Relaxed surfaces of LaMg6Ga2 (P4/mmm)

Miller indices refer to the conventional cell with roughly a = 4.5 Å, c = 10.2 Å. A slab's termination, or an adsorbate's site, needn't be the most stable one. Unless it was free, the lattice is the bulk crystal's, which may come from another functional.

A (001) slab (2 Ga, 1 La and 6 Mg atoms), relaxed in RPBE with the first 2 atoms held:
9
Lattice="4.5084 0 0 0 4.5084 0 0 0 23.8622" pbc="T T F"
La 0 0 10.765
Ga 2.254 2.254 12.025
Mg 2.254 0 7.892
Mg 0 2.254 7.892
Ga 2.254 2.254 9.499
Mg 2.254 0 13.694
Mg 0 2.254 13.694
Mg 0 0 15.971
Mg 2.254 2.254 16.029

A (001) slab with H added as an adsorbate (4 Ga, 1 H, 2 La and 12 Mg atoms), relaxed in RPBE with the first 10 atoms held:
19
Lattice="4.5084 4.5084 0 -4.5084 4.5084 0 0 0 23.8622" pbc="T T F"
Mg 0 2.254 6.642
Mg -2.254 4.508 6.642
Mg 2.254 4.508 6.642
Mg 0 6.763 6.642
Ga -2.254 2.254 8.249
Ga 2.254 2.254 8.249
La 0 0 9.515
La 0 4.508 9.515
Ga -2.254 2.254 10.775
Ga 2.254 2.254 10.775
Mg 0 2.33 12.397
Mg 0 6.686 12.362
Mg -2.325 4.502 12.538
Mg 2.325 4.502 12.538
Mg 0 4.819 14.778
Mg -1.704 2.055 14.98
Mg 1.704 2.055 14.98
Mg 0 8.363 14.977
H 0 1.09 15.888

A (001) slab with H added as an adsorbate (4 Ga, 1 H, 2 La and 12 Mg atoms), relaxed in RPBE with the first 10 atoms held:
19
Lattice="4.5084 4.5084 0 -4.5084 4.5084 0 0 0 23.8622" pbc="T T F"
Mg 0 0 6.641
Mg -2.254 2.254 6.584
Mg 2.254 2.254 6.584
Mg 0 4.508 6.641
Mg 0 2.254 8.918
Mg -2.254 4.508 8.918
Mg 2.254 4.508 8.918
Mg 0 6.763 8.918
Ga -2.254 2.254 10.587
Ga 2.254 2.254 10.587
La 0 4.493 11.734
La 0 8.998 11.683
Ga -2.272 2.342 13.147
Ga 2.272 2.342 13.147
Mg 0 6.285 14.715
Mg 0 2.742 14.839
Mg -2.764 4.612 14.767
Mg 2.764 4.612 14.767
H 0 0.929 15.703

A (001) slab with H added as an adsorbate (4 Ga, 1 H, 2 La and 12 Mg atoms), relaxed in RPBE with the first 10 atoms held:
19
Lattice="4.5084 4.5084 0 -4.5084 4.5084 0 0 0 23.8622" pbc="T T F"
Mg 0 2.254 6.642
Mg -2.254 4.508 6.642
Mg 2.254 4.508 6.642
Mg 0 6.763 6.642
Ga -2.254 2.254 8.249
Ga 2.254 2.254 8.249
La 0 0 9.515
La 0 4.508 9.515
Ga -2.254 2.254 10.775
Ga 2.254 2.254 10.775
Mg 0.011 2.242 12.428
Mg -2.266 4.52 12.428
Mg 2.271 4.496 12.454
Mg -0.013 6.78 12.454
Mg 0.004 4.512 14.584
Mg 2.251 6.76 14.657
Mg 0.054 0.054 14.831
Mg 2.207 2.207 14.867
H 1.125 1.125 16.023

A (001) slab with H added as an adsorbate (4 Ga, 1 H, 2 La and 12 Mg atoms), relaxed in RPBE with the first 10 atoms held:
19
Lattice="4.5084 4.5084 0 -4.5084 4.5084 0 0 0 23.8622" pbc="T T F"
Mg 0 0 6.641
Mg -2.254 2.254 6.584
Mg 2.254 2.254 6.584
Mg 0 4.508 6.641
Mg 0 2.254 8.918
Mg -2.254 4.508 8.918
Mg 2.254 4.508 8.918
Mg 0 6.763 8.918
Ga -2.254 2.254 10.587
Ga 2.254 2.254 10.587
La -0.018 4.504 11.911
La 4.491 4.512 11.911
Ga 2.21 2.254 13.029
Ga 2.252 6.763 13.16
Mg -0.012 6.763 14.698
Mg -0.006 2.254 14.837
Mg 2.193 4.411 14.79
Mg -2.315 4.606 14.79
H 1.666 2.254 15.865

A (112) slab (6 Ga, 3 La and 18 Mg atoms), relaxed in RPBE:
27
Lattice="6.3759 0 0 0 12.33 0 0 0 22.4003" pbc="T T F"
Ga 0 6.205 7.849
Mg 3.188 1.212 8.346
Mg 1.598 3.977 8.288
Mg 4.777 3.977 8.288
Mg 0 1.222 8.479
La 3.188 7.287 8.64
Mg 1.608 10.775 8.557
Mg 4.767 10.775 8.557
Ga 0 8.472 8.901
Ga 3.188 4.638 10.564
Mg 1.57 2.382 11.106
Mg 4.806 2.382 11.106
La 0 5.736 11.2
Mg 0 11.901 11.2
Mg 3.188 11.901 11.2
Mg 1.57 9.09 11.294
Mg 4.806 9.09 11.294
Ga 3.188 6.834 11.836
Ga 0 3 13.5
Mg 1.608 0.697 13.844
Mg 4.767 0.697 13.844
La 3.188 4.185 13.761
Mg 0 10.25 13.922
Mg 1.598 7.495 14.112
Mg 4.777 7.495 14.112
Mg 3.188 10.26 14.054
Ga 0 5.267 14.551

A (112) slab with H added as an adsorbate (6 Ga, 1 H, 3 La and 18 Mg atoms), relaxed in RPBE with the first 15 atoms held:
28
Lattice="6.3759 0 0 0 12.33 0 0 0 22.4003" pbc="T T F"
Ga 0 6.205 6.599
Mg 1.598 3.977 7.038
Mg 4.777 3.977 7.038
Mg 3.188 1.212 7.096
Mg 0 1.222 7.229
Mg 1.608 10.775 7.307
Mg 4.767 10.775 7.307
La 3.188 7.287 7.39
Ga 0 8.472 7.651
Ga 3.188 4.638 9.314
Mg 1.57 2.382 9.856
Mg 4.806 2.382 9.856
La 0 5.736 9.95
Mg 0 11.901 9.95
Mg 3.188 11.901 9.95
Mg 1.569 9.089 10.042
Mg 4.807 9.09 10.041
Ga 3.188 6.817 10.607
Ga 0.002 3.024 12.163
Mg 1.649 0.794 12.638
Mg 4.728 0.795 12.639
La 3.19 4.066 12.577
Mg 0.001 10.304 12.685
Mg 3.189 10.265 12.725
Mg 1.598 7.496 12.854
Mg 4.782 7.496 12.852
Ga 0.004 5.258 13.279
H 3.188 1.793 13.475

A (112) slab with H added as an adsorbate (6 Ga, 1 H, 3 La and 18 Mg atoms), relaxed in RPBE with the first 15 atoms held:
28
Lattice="6.3759 0 0 0 12.33 0 0 0 22.4003" pbc="T T F"
Ga 0 6.205 6.599
Mg 1.598 3.977 7.038
Mg 4.777 3.977 7.038
Mg 3.188 1.212 7.096
Mg 0 1.222 7.229
Mg 1.608 10.775 7.307
Mg 4.767 10.775 7.307
La 3.188 7.287 7.39
Ga 0 8.472 7.651
Ga 3.188 4.638 9.314
Mg 1.57 2.382 9.856
Mg 4.806 2.382 9.856
La 0 5.736 9.95
Mg 0 11.901 9.95
Mg 3.188 11.901 9.95
Mg 1.572 9.088 10.043
Mg 4.804 9.088 10.043
Ga 3.188 6.844 10.523
Ga 0 2.926 12.224
Mg 1.615 0.664 12.574
Mg 4.761 0.664 12.574
La 3.188 4.3 12.59
Mg 0 10.184 12.677
Mg 3.188 10.257 12.755
Mg 1.654 7.409 12.889
Mg 4.722 7.409 12.889
Ga 0 5.204 13.156
H 3.188 6.448 13.752

A (112) slab with H added as an adsorbate (6 Ga, 1 H, 3 La and 18 Mg atoms), relaxed in RPBE with the first 15 atoms held:
28
Lattice="6.3759 0 0 0 12.33 0 0 0 22.4003" pbc="T T F"
Ga 0 6.205 6.599
Mg 1.598 3.977 7.038
Mg 4.777 3.977 7.038
Mg 3.188 1.212 7.096
Mg 0 1.222 7.229
Mg 1.608 10.775 7.307
Mg 4.767 10.775 7.307
La 3.188 7.287 7.39
Ga 0 8.472 7.651
Ga 3.188 4.638 9.314
Mg 1.57 2.382 9.856
Mg 4.806 2.382 9.856
La 0 5.736 9.95
Mg 0 11.901 9.95
Mg 3.188 11.901 9.95
Mg 1.573 9.092 10.036
Mg 4.806 9.096 10.048
Ga 3.193 6.82 10.639
Ga 0.018 3.017 12.191
Mg 1.61 0.71 12.58
Mg 4.774 0.722 12.568
La 3.143 4.21 12.568
Mg 0.007 10.269 12.673
Mg 1.568 7.472 12.839
Mg 3.19 10.273 12.803
Mg 4.798 7.546 12.867
Ga 6.243 5.241 13.394
H 1.538 5.608 13.931

A (112) slab with H added as an adsorbate (6 Ga, 1 H, 3 La and 18 Mg atoms), relaxed in RPBE with the first 15 atoms held:
28
Lattice="6.3759 0 0 0 12.33 0 0 0 22.4003" pbc="T T F"
Ga 0 6.205 6.599
Mg 1.598 3.977 7.038
Mg 4.777 3.977 7.038
Mg 3.188 1.212 7.096
Mg 0 1.222 7.229
Mg 1.608 10.775 7.307
Mg 4.767 10.775 7.307
La 3.188 7.287 7.39
Ga 0 8.472 7.651
Ga 3.188 4.638 9.314
Mg 1.57 2.382 9.856
Mg 4.806 2.382 9.856
La 0 5.736 9.95
Mg 0 11.901 9.95
Mg 3.188 11.901 9.95
Mg 1.572 9.107 10.012
Mg 4.804 9.107 10.012
Ga 3.188 6.858 10.55
Ga 0 3.019 12.124
La 3.188 4.208 12.464
Mg 1.602 0.729 12.579
Mg 4.773 0.729 12.579
Mg 0 10.289 12.663
Mg 1.591 7.544 12.77
Mg 4.785 7.544 12.77
Mg 3.188 10.292 12.787
Ga 0 5.32 13.248
H 0 5.033 14.826
